Relaxed point defects in InAlO3 (P63/mmc)

Each is one defect in a periodic cell, named by the atoms that it adds and removes. Nearby atoms may have rearranged, and its site needn't be the most stable one. Unless it was free, the lattice is the bulk crystal's, which may come from another functional.

One interstitial Ni atom (Al18In18NiO54, charge +2, atomic moments summing to 2 μB), loosely relaxed in r2SCAN:
91
Lattice="9.7531 0 0 4.8765 8.4464 0 0 0 11.8731" pbc="T T T"
In 6.503 0.002 0.022
In 4.895 2.827 0.007
In 8.109 2.827 -0.001
In 3.253 5.632 0.022
In 6.502 5.61 -0.001
In 9.753 5.632 0.029
O 3.208 1.852 1.098
O 6.504 1.882 1.104
O 9.795 1.854 1.097
O 11.379 4.638 1.087
O 4.881 4.693 1.105
O 8.12 4.689 1.104
O 9.706 7.536 1.087
O 13.049 7.534 1.088
O 6.502 7.556 1.098
Ni 1.623 0.937 1.804
Al 11.377 4.693 2.948
O 9.757 5.633 2.94
O 12.996 5.633 2.944
Al 9.753 7.507 2.949
Al 13 7.506 2.949
O 11.376 8.439 2.944
O 0.077 0.045 2.976
O 3.174 0.042 2.98
Al 6.501 1.87 2.978
O 1.623 2.728 2.979
O 4.899 2.829 2.96
O 8.102 2.829 2.965
Al 4.87 4.696 2.978
Al 8.132 4.695 2.978
O 6.501 5.602 2.965
Al 3.356 1.938 3.106
Al 9.646 1.938 3.108
Al 6.501 7.385 3.108
O 6.5 1.879 4.843
O 4.877 4.69 4.843
O 8.128 4.693 4.844
O 11.377 4.656 4.805
O 9.72 7.525 4.806
O 13.038 7.528 4.805
O 3.272 1.89 4.904
O 9.732 1.888 4.906
O 6.5 7.485 4.906
In 9.759 5.635 5.914
In 12.999 5.635 5.908
In 11.379 8.442 5.909
In 4.891 2.824 5.996
In 8.114 2.825 5.992
In 11.379 2.828 5.983
In 6.503 5.615 5.992
In 8.138 8.442 5.983
In 14.62 8.443 5.988
O 1.629 0.941 7.048
O 4.889 0.924 7.033
O 8.116 0.927 7.033
O 3.244 3.773 7.032
O 6.504 3.756 7.041
O 9.762 3.771 7.034
O 4.86 6.567 7.032
O 8.146 6.57 7.033
O 11.382 6.573 6.997
Al 1.628 0.941 8.892
Al 4.901 0.945 8.892
Al 8.108 0.946 8.892
O 4.88 2.819 8.881
O 8.129 2.82 8.887
Al 3.268 3.774 8.892
Al 6.504 3.757 8.912
Al 9.741 3.775 8.893
O 6.505 5.632 8.887
O 9.769 5.642 8.909
O 12.995 5.642 8.912
Al 4.871 6.55 8.892
Al 8.138 6.55 8.892
Al 11.381 6.572 8.9
O 11.382 8.435 8.912
O 14.624 8.445 8.944
O 11.381 2.829 8.951
O 8.139 8.444 8.951
O 1.626 0.939 10.776
O 4.919 0.98 10.774
O 8.089 0.977 10.773
O 3.307 3.772 10.774
O 6.501 3.754 10.778
O 9.701 3.775 10.774
O 4.891 6.518 10.773
O 8.118 6.516 10.774
O 11.379 6.571 10.813
In 11.38 2.89 11.669
In 8.193 8.411 11.669
In 14.566 8.411 11.673

One interstitial Ni atom (Al18In18NiO54, charge +4), loosely relaxed in r2SCAN:
91
Lattice="9.7531 0 0 4.8765 8.4464 0 0 0 11.8731" pbc="T T T"
In 6.502 0.003 0.016
In 3.253 5.631 0.027
In 9.752 5.632 0.032
O 3.093 1.787 1.108
O 9.907 1.789 1.104
O 6.503 1.885 1.103
O 11.378 4.594 1.087
O 4.886 4.689 1.103
O 8.117 4.689 1.104
O 9.672 7.557 1.085
O 13.084 7.557 1.087
O 6.501 7.69 1.11
Ni 1.625 0.94 1.883
O 4.881 2.818 2.928
O 8.121 2.819 2.929
Al 11.376 4.736 2.915
O 6.501 5.625 2.929
O 9.758 5.637 2.921
O 12.993 5.635 2.922
Al 9.784 7.49 2.915
Al 12.96 7.485 2.914
O 11.374 8.436 2.927
O 0.193 0.114 2.968
O 3.069 0.105 2.973
Al 6.501 1.874 2.974
O 1.624 2.589 2.971
Al 4.873 4.693 2.973
Al 8.128 4.694 2.974
Al 3.373 1.945 3.194
Al 9.63 1.947 3.197
Al 6.503 7.369 3.193
O 11.377 4.598 4.745
O 9.672 7.555 4.75
O 13.088 7.554 4.744
O 6.502 1.889 4.826
O 4.886 4.687 4.823
O 8.12 4.688 4.825
O 3.274 1.892 4.955
O 9.728 1.891 4.959
O 6.501 7.483 4.956
In 6.503 0.002 5.875
In 3.253 5.63 5.872
In 9.754 5.632 5.876
In 4.897 2.828 6.026
In 8.108 2.829 6.027
In 11.38 2.834 6.044
In 6.503 5.61 6.022
In 8.142 8.44 6.045
In 14.617 8.439 6.046
O 11.383 6.568 6.945
O 4.91 0.914 7.033
O 8.097 0.913 7.032
O 3.245 3.797 7.033
O 6.503 3.758 7.043
O 9.762 3.797 7.033
O 4.84 6.556 7.033
O 8.167 6.556 7.033
O 1.628 0.942 7.073
Al 1.628 0.939 8.898
Al 4.913 0.946 8.889
Al 8.095 0.947 8.889
O 4.879 2.819 8.875
O 8.131 2.818 8.874
Al 3.276 3.783 8.889
Al 6.504 3.756 8.908
Al 9.732 3.783 8.888
O 6.505 5.635 8.878
O 9.778 5.647 8.927
O 12.985 5.648 8.93
Al 4.868 6.54 8.889
Al 8.141 6.54 8.889
Al 11.381 6.573 8.894
O 11.38 8.424 8.932
O 11.381 2.842 8.968
O 8.151 8.436 8.965
O 14.612 8.437 8.962
O 1.627 0.938 10.757
O 4.924 1.003 10.785
O 8.082 1.002 10.783
O 3.33 3.77 10.785
O 6.503 3.753 10.774
O 9.675 3.772 10.784
O 4.905 6.498 10.785
O 8.103 6.496 10.784
O 11.379 6.568 10.84
In 11.379 2.891 11.59
In 8.194 8.409 11.595
In 14.564 8.409 11.596
In 4.91 2.835 11.869
In 8.096 2.836 11.87
In 6.504 5.593 11.866

One interstitial Ni atom (Al18In18NiO54), loosely relaxed in r2SCAN:
91
Lattice="9.7531 0 0 4.8765 8.4464 0 0 0 11.8731" pbc="T T T"
In 3.229 0.028 0.018
In 1.638 2.785 0.019
In 8.112 2.824 0.031
In 6.501 5.613 0.032
In 12.992 5.616 0.091
In 11.358 8.445 0.094
O 3.347 1.933 1.128
O 6.476 1.913 1.109
O 4.893 4.653 1.109
O 8.143 4.701 1.105
O 11.334 4.688 1.097
O 9.724 7.472 1.097
O 13.043 7.53 1.061
O 9.681 2.074 1.245
O 6.631 7.347 1.244
Ni 0.96 0.555 1.319
O 13.001 5.63 2.921
Al 13.002 7.506 2.945
O 11.376 8.443 2.918
O 3.275 0.005 3.011
Al 3.252 1.878 3.001
Al 6.49 1.88 2.984
O 1.643 2.836 3.012
O 8.077 2.842 3.034
Al 4.873 4.68 2.984
Al 8.12 4.688 2.988
Al 11.378 4.696 2.974
O 6.5 5.573 3.031
O 9.746 5.627 3.025
Al 9.755 7.505 2.974
O 0.003 0.001 3.136
Al 9.719 1.985 3.092
O 4.875 2.814 3.079
Al 6.576 7.424 3.092
O 12.95 7.478 4.834
O 3.202 1.85 4.878
O 6.528 1.834 4.859
O 9.747 1.947 4.902
O 4.853 4.736 4.859
O 8.113 4.685 4.871
O 11.405 4.69 4.851
O 6.558 7.466 4.902
O 9.764 7.533 4.851
In 4.868 2.812 5.834
In 14.616 8.439 5.805
In 9.756 5.632 5.869
In 8.111 2.828 5.99
In 11.384 2.838 6.005
In 6.503 5.611 5.993
In 12.991 5.632 5.978
In 8.148 8.441 6.002
In 11.373 8.436 5.98
O 1.566 0.905 7
O 8.165 0.913 7.01
O 4.888 0.991 7.026
O 3.302 3.74 7.027
O 6.449 3.723 7.029
O 9.74 3.8 7.03
O 8.161 6.538 7.029
O 11.344 6.55 7.033
O 4.871 6.616 7.01
Al 1.673 0.967 8.806
Al 8.063 0.964 8.842
O 8.12 2.829 8.84
O 11.377 2.85 8.801
O 6.509 5.619 8.837
O 12.985 5.624 8.841
Al 4.865 6.502 8.842
O 8.155 8.43 8.802
O 11.362 8.436 8.84
Al 4.877 0.934 8.902
Al 6.494 3.75 8.897
Al 3.246 3.759 8.902
Al 9.75 3.763 8.895
Al 8.133 6.564 8.895
Al 11.37 6.566 8.908
O 4.87 2.813 8.974
O 9.751 5.632 8.971
O 14.591 8.425 8.987
O 1.763 1.021 10.598
O 7.969 1.019 10.709
O 4.868 6.392 10.708
O 4.881 0.893 10.776
O 9.751 3.701 10.769
O 3.213 3.782 10.775
O 6.535 3.774 10.764
O 8.078 6.595 10.769
O 11.411 6.59 10.785
In 14.53 8.388 11.252
In 4.881 2.819 11.777
In 9.743 5.626 11.806

One interstitial Ni atom (Al18In18NiO54, charge +1, atomic moments summing to 1 μB), loosely relaxed in r2SCAN:
91
Lattice="9.7531 0 0 4.8765 8.4464 0 0 0 11.8731" pbc="T T T"
In 8.096 2.843 0.028
In 6.509 5.591 0.027
In 6.479 0.002 0.083
In 3.24 5.611 0.083
O 13.071 7.547 1.036
O 3.217 1.858 1.095
O 6.476 1.902 1.111
O 4.885 4.658 1.111
O 8.147 4.704 1.106
O 11.346 4.704 1.098
O 9.747 7.475 1.099
O 9.725 2.103 1.196
O 6.683 7.372 1.195
Ni 0.962 0.557 1.329
O 13.005 5.65 2.915
Al 13.018 7.517 2.937
O 11.395 8.439 2.915
O 0.055 0.032 2.983
Al 3.242 1.872 2.997
Al 6.484 1.879 2.986
O 4.852 2.802 3.013
O 8.083 2.842 3.012
O 11.392 2.847 3.017
Al 4.869 4.676 2.986
Al 8.127 4.693 2.987
Al 11.381 4.712 2.978
O 6.503 5.579 3.013
O 9.749 5.628 3.011
Al 9.771 7.501 2.978
O 8.161 8.443 3.017
Al 9.723 2.021 3.082
Al 6.611 7.41 3.081
O 11.403 4.702 4.847
O 9.774 7.525 4.847
O 13.021 7.518 4.81
O 3.214 1.856 4.869
O 6.509 1.852 4.851
O 9.739 1.909 4.889
O 4.858 4.712 4.851
O 8.124 4.691 4.871
O 6.522 7.48 4.888
In 0 0.001 5.895
In 4.863 2.809 5.886
In 9.762 5.637 5.899
In 8.11 2.828 5.984
In 11.384 2.829 5.969
In 6.503 5.61 5.983
In 12.999 5.636 5.953
In 8.142 8.445 5.968
In 11.38 8.441 5.952
O 1.588 0.918 7.042
O 8.151 0.92 7.019
O 4.872 0.959 7.031
O 3.266 3.741 7.031
O 6.458 3.73 7.028
O 9.763 3.778 7.032
O 4.872 6.6 7.019
O 8.152 6.568 7.032
O 11.372 6.567 7.02
Al 8.048 0.975 8.845
O 8.118 2.834 8.847
O 6.512 5.615 8.847
Al 4.868 6.483 8.845
O 3.246 0.001 8.906
Al 4.872 0.94 8.897
Al 1.648 0.952 8.876
O 1.623 2.813 8.906
O 4.866 2.81 8.943
Al 6.488 3.747 8.901
Al 3.249 3.751 8.898
Al 9.747 3.763 8.891
O 9.762 5.637 8.945
O 12.985 5.617 8.858
Al 8.131 6.561 8.891
Al 11.377 6.57 8.9
O 11.356 8.439 8.858
O 14.591 8.425 9.01
O 7.968 1.035 10.716
O 4.879 6.384 10.716
O 4.89 0.923 10.782
O 1.648 0.952 10.776
O 9.724 3.73 10.762
O 3.243 3.775 10.781
O 6.505 3.756 10.772
O 8.091 6.558 10.763
O 11.416 6.592 10.789
In 14.441 8.337 11.272
In 4.866 2.81 11.834
In 11.379 2.875 11.826
In 9.748 5.629 11.816
In 8.179 8.418 11.826

One interstitial Ni atom (Al18In18NiO54, charge +3, atomic moments summing to 1 μB), loosely relaxed in r2SCAN:
91
Lattice="9.7531 0 0 4.8765 8.4464 0 0 0 11.8731" pbc="T T T"
In 6.503 0.003 0.008
In 4.899 2.828 0.008
In 8.106 2.828 0.009
In 3.253 5.631 0.034
In 9.753 5.631 0.037
O 3.094 1.816 1.109
O 9.904 1.819 1.107
O 6.501 1.878 1.104
O 11.379 4.63 1.082
O 4.88 4.68 1.105
O 8.123 4.68 1.106
O 6.502 7.534 1.09
O 9.687 7.555 1.09
O 13.07 7.555 1.089
Ni 1.623 0.901 1.84
O 0.177 0.104 2.948
O 4.876 2.813 2.935
O 8.123 2.814 2.936
Al 11.378 4.706 2.945
O 9.757 5.635 2.93
O 12.997 5.635 2.93
Al 9.779 7.493 2.927
Al 12.978 7.493 2.926
O 11.378 8.435 2.939
O 3.071 0.104 2.951
Al 6.5 1.869 2.976
O 1.623 2.769 3.023
Al 4.868 4.685 2.977
Al 8.134 4.685 2.978
O 6.501 5.585 2.966
Al 6.502 7.351 3.134
Al 3.324 1.978 3.156
Al 9.676 1.98 3.155
O 6.501 1.894 4.831
O 4.871 4.68 4.836
O 8.134 4.681 4.837
O 11.378 4.685 4.806
O 9.678 7.555 4.763
O 13.081 7.555 4.762
O 3.269 1.889 4.934
O 9.733 1.888 4.933
O 6.501 7.475 4.918
In 6.503 0.007 5.875
In 9.755 5.643 5.904
In 13.004 5.642 5.902
In 4.889 2.824 6.017
In 8.116 2.823 6.017
In 11.379 2.847 5.996
In 6.503 5.607 5.993
In 8.132 8.445 6.018
In 14.627 8.445 6.019
O 4.902 0.914 7.033
O 8.105 0.914 7.034
O 3.242 3.783 7.036
O 6.503 3.756 7.042
O 9.764 3.783 7.036
O 4.856 6.563 7.031
O 8.151 6.563 7.031
O 11.381 6.598 6.975
O 1.628 0.953 7.061
Al 1.628 0.938 8.894
Al 4.905 0.945 8.893
Al 8.104 0.946 8.893
O 4.878 2.816 8.876
O 8.131 2.816 8.876
Al 3.271 3.778 8.89
Al 6.504 3.752 8.912
Al 9.737 3.779 8.89
O 6.506 5.627 8.884
O 9.779 5.643 8.909
O 12.984 5.643 8.911
Al 4.869 6.539 8.889
Al 8.141 6.54 8.89
Al 11.381 6.579 8.898
O 11.381 8.438 8.94
O 11.381 2.835 8.973
O 8.144 8.437 8.953
O 14.618 8.437 8.951
O 1.627 0.93 10.764
O 4.905 0.99 10.788
O 8.101 0.991 10.787
O 6.504 3.739 10.776
O 3.326 3.77 10.78
O 9.68 3.773 10.779
O 4.887 6.495 10.77
O 8.122 6.494 10.771
O 11.38 6.57 10.827
In 11.378 2.895 11.616
In 8.178 8.391 11.635
In 14.58 8.391 11.635
In 6.503 5.593 11.863
